Relaxed surfaces of Sc2Ta2C3 (R-3m)

Miller indices refer to the conventional cell with roughly a = 3.2 Å, c = 30.4 Å. A slab's termination, or an adsorbate's site, needn't be the most stable one. Unless it was free, the lattice is the bulk crystal's, which may come from another functional.

A (0001) slab with H added as an adsorbate (C12HSc8Ta8), relaxed in RPBE with the first 16 atoms held:
29
Lattice="6.4897 0 0 -3.2448 5.6202 0 0 0 22.451" pbc="T T F"
Sc 0 0 6.226
Sc 3.245 0 6.226
Sc -1.622 2.81 6.226
Sc 1.622 2.81 6.226
C 0 1.873 7.407
C 3.245 1.873 7.407
C -1.622 4.684 7.407
C 1.622 4.684 7.407
Ta 1.622 0.937 8.759
Ta 4.867 0.937 8.759
Ta 0 3.747 8.759
Ta 3.245 3.747 8.759
C 0 0 9.976
C 3.245 0 9.976
C -1.622 2.81 9.976
C 1.622 2.81 9.976
Ta 0.014 1.865 11.197
Ta 3.231 1.865 11.197
Ta -1.622 4.699 11.197
Ta 1.622 4.684 11.189
C 4.867 0.939 12.533
C -0.002 3.745 12.533
C 3.247 3.745 12.533
C 1.622 0.937 12.558
Sc -1.622 2.81 13.697
Sc 1.622 2.845 13.743
Sc 0.031 5.603 13.743
Sc 3.214 5.603 13.743
H 1.622 4.684 14.812

A (0001) slab with H added as an adsorbate (C12HSc8Ta8), relaxed in RPBE with the first 16 atoms held:
29
Lattice="6.4897 0 0 -3.2448 5.6202 0 0 0 22.451" pbc="T T F"
Sc 0 0 6.226
Sc 3.245 0 6.226
Sc -1.622 2.81 6.226
Sc 1.622 2.81 6.226
C 0 1.873 7.407
C 3.245 1.873 7.407
C -1.622 4.684 7.407
C 1.622 4.684 7.407
Ta 1.622 0.937 8.759
Ta 4.867 0.937 8.759
Ta 0 3.747 8.759
Ta 3.245 3.747 8.759
C 0 0 9.976
C 3.245 0 9.976
C -1.622 2.81 9.976
C 1.622 2.81 9.976
Ta 0 1.869 11.192
Ta 3.245 1.873 11.212
Ta -1.626 4.686 11.192
Ta 1.626 4.686 11.192
C 0 3.747 12.46
C 1.624 0.938 12.563
C 4.866 0.938 12.563
C 3.245 3.745 12.563
Sc 0 0 13.708
Sc -1.572 2.839 13.745
Sc 1.572 2.839 13.745
Sc 0 5.563 13.745
H 0 3.747 14.987

A (0001) slab with N added as an adsorbate (C12NSc8Ta8), relaxed in RPBE with the first 16 atoms held:
29
Lattice="6.4897 0 0 -3.2448 5.6202 0 0 0 22.451" pbc="T T F"
Sc 0 0 6.226
Sc 3.245 0 6.226
Sc -1.622 2.81 6.226
Sc 1.622 2.81 6.226
C 0 1.873 7.407
C 3.245 1.873 7.407
C -1.622 4.684 7.407
C 1.622 4.684 7.407
Ta 1.622 0.937 8.759
Ta 4.867 0.937 8.759
Ta 0 3.747 8.759
Ta 3.245 3.747 8.759
C 0 0 9.976
C 3.245 0 9.976
C -1.622 2.81 9.976
C 1.622 2.81 9.976
Ta -0.026 1.858 11.228
Ta 3.271 1.858 11.228
Ta -1.622 4.684 11.182
Ta 1.623 4.714 11.228
C 1.623 0.954 12.514
C 0.015 3.738 12.514
C 3.23 3.738 12.514
C 4.867 0.937 12.576
Sc 1.622 2.81 13.681
Sc -1.622 2.937 13.839
Sc -3.135 5.557 13.839
Sc -0.109 5.557 13.839
N -1.622 4.684 14.879

A (0001) slab with N added as an adsorbate (C12NSc8Ta8), relaxed in RPBE with the first 16 atoms held:
29
Lattice="6.4897 0 0 -3.2448 5.6202 0 0 0 22.451" pbc="T T F"
Sc 0 0 6.226
Sc 3.245 0 6.226
Sc -1.622 2.81 6.226
Sc 1.622 2.81 6.226
C 0 1.873 7.407
C 3.245 1.873 7.407
C -1.622 4.684 7.407
C 1.622 4.684 7.407
Ta 1.622 0.937 8.759
Ta 4.867 0.937 8.759
Ta 0 3.747 8.759
Ta 3.245 3.747 8.759
C 0 0 9.976
C 3.245 0 9.976
C -1.622 2.81 9.976
C 1.622 2.81 9.976
Ta 0 1.879 11.205
Ta -1.618 4.681 11.205
Ta 1.618 4.681 11.205
Ta 3.245 1.873 11.253
C 0 3.747 12.365
C 1.613 0.931 12.59
C 4.877 0.931 12.59
C 3.245 3.758 12.59
Sc 0 0 13.7
Sc -1.513 2.873 13.807
Sc 1.513 2.873 13.807
Sc 0 5.494 13.807
N 0 3.747 14.929
